Relaxed surfaces of HfNAs (Cmcm)

Miller indices refer to the conventional cell with roughly a = 3.6 Å, b = 15.0 Å, c = 4.0 Å. A slab's termination, or an adsorbate's site, needn't be the most stable one. Unless it was free, the lattice is the bulk crystal's, which may come from another functional.

A (010) slab (8 As, 8 Hf and 8 N atoms), relaxed in r2SCAN with the first 12 atoms held:
24
Lattice="4.1256 0 0 0 7.2727 0 0 0 27.4079" pbc="T T F"
As 1.031 0 11.348
As 1.031 3.636 11.348
As 3.094 0 12.611
As 3.094 3.636 12.611
Hf 3.094 1.818 14.797
Hf 3.094 5.454 14.797
N 1.031 1.818 15.32
N 1.031 5.454 15.32
N 3.094 0 15.936
N 3.094 3.636 15.936
Hf 1.031 0 16.459
Hf 1.031 3.636 16.459
Hf 3.094 0 7.567
Hf 3.094 3.636 7.565
N 1.031 0 8.049
N 1.031 3.636 8.048
N 3.094 1.819 8.601
N 3.094 5.454 8.601
Hf 1.031 1.818 9.203
Hf 1.031 5.454 9.203
As 1.031 1.732 18.623
As 1.031 5.54 18.623
As 3.094 1.262 20.007
As 3.094 6.011 20.007

A (021) slab (8 As, 8 Hf and 8 N atoms), relaxed in r2SCAN:
24
Lattice="3.6363 0 0 -1.8182 8.3828 0 0 0 27.8728" pbc="T T F"
N 0 3.101 7.573
As 1.818 6.646 8.046
Hf 1.818 2.264 8.129
Hf 0 4.65 9.002
As 0 0.292 9.19
N 1.818 3.598 9.595
N 0 5.046 11.117
Hf 1.818 4.066 11.647
As 0 0.029 11.653
Hf 0 6.498 12.638
As 0 2.178 12.733
N 1.818 5.491 13.177
N 0 6.953 14.696
As 0 1.883 15.14
Hf 1.818 5.946 15.235
As 0 4.032 16.22
Hf 0 8.378 16.226
N 1.818 7.397 16.756
N 1.818 0.463 18.278
As 0 3.769 18.683
Hf 1.818 7.794 18.87
Hf 1.818 1.797 19.743
As 0 5.798 19.827
N 0 0.96 20.3

A (061) slab (10 As, 10 Hf and 10 N atoms), relaxed in r2SCAN:
30
Lattice="3.6363 0 0 -1.8182 14.3679 0 0 0 27.5322" pbc="T T F"
As 0 5.364 8.105
N 1.818 1.583 8.782
As 0 7.367 9.255
Hf 1.818 3.596 9.462
Hf 0 1.07 9.632
N 0 2.888 10.423
N 1.818 4.778 11.178
Hf 1.818 6.856 11.433
As 0 14.007 11.405
As 0 11.68 11.646
Hf 0 4.276 12.07
N 0 6.336 12.432
N 1.818 8.39 12.952
As 1.818 0.732 13.624
Hf 1.818 10.44 13.582
As 1.818 3.127 13.908
Hf 0 7.786 13.95
N 0 9.837 14.581
N 1.818 11.89 15.1
Hf 1.818 13.95 15.462
As 1.818 6.546 15.886
As 1.818 4.219 16.128
Hf 0 11.371 16.099
N 0 13.449 16.355
N 0 0.971 17.109
Hf 0 2.788 17.9
Hf 1.818 0.262 18.07
As 1.818 10.859 18.277
N 1.818 2.275 18.75
As 1.818 12.862 19.427

A (130) slab (10 As, 10 Hf and 10 N atoms), relaxed in r2SCAN:
30
Lattice="4.1256 0 0 0 9.1105 0 0 0 27.738" pbc="T T F"
As 3.094 3.829 7.365
N 1.031 0.588 7.594
Hf 3.094 1.009 7.975
As 1.031 4.926 8.282
Hf 1.031 7.757 8.377
N 3.094 8.116 8.665
N 1.031 7.547 10.462
As 3.094 1.671 10.598
Hf 3.094 7.944 10.788
Hf 1.031 5.509 11.184
As 1.031 2.716 11.305
N 3.094 5.933 11.507
N 1.031 5.348 13.323
As 3.094 8.601 13.52
Hf 3.094 5.763 13.649
Hf 1.031 3.347 14.089
As 1.031 0.51 14.218
N 3.094 3.763 14.415
N 1.031 3.177 16.231
As 3.094 6.394 16.433
Hf 3.094 3.602 16.554
Hf 1.031 1.166 16.95
As 1.031 7.44 17.14
N 3.094 1.563 17.276
N 1.031 0.994 19.073
Hf 3.094 1.353 19.361
As 3.094 4.185 19.456
Hf 1.031 8.102 19.763
N 3.094 8.523 20.144
As 1.031 5.281 20.373

A (010) slab (12 As, 12 Hf and 12 N atoms), relaxed in r2SCAN:
36
Lattice="5.4994 0 0 -1.7139 8.1838 0 0 0 30.857" pbc="T T F"
As 0.062 1.398 8.303
As 2.254 2.128 8.756
As 3.085 7.421 8.782
Hf 3.513 0.684 10.906
Hf 1.224 3.306 10.951
Hf 4.134 6.262 10.968
N -0.41 2.028 11.514
N 2.678 4.779 11.452
N 0.256 7.538 11.511
N -0.067 4.776 11.884
N 2.347 2.061 12.132
N 3.003 7.501 12.134
Hf 3.934 3.444 12.571
Hf 1.422 6.111 12.569
Hf 0.772 0.697 12.661
As -0.419 2.084 14.814
As 2.691 4.788 14.755
As 0.235 7.454 14.8
As 3.514 0.644 16.043
As 1.147 3.457 16.057
As 4.19 6.124 16.102
Hf 2.323 2.031 18.196
Hf -0.041 4.801 18.288
Hf 2.947 7.467 18.286
N 0.748 0.667 18.725
N 3.877 3.41 18.723
N 1.448 6.136 18.973
N 3.505 0.7 19.343
N 1.125 3.373 19.346
N 4.203 6.133 19.405
Hf 2.746 4.65 19.889
Hf 0.157 7.606 19.906
Hf -0.418 2.044 19.951
As 0.841 0.6 22.101
As 3.796 3.49 22.075
As 3.033 1.33 22.554
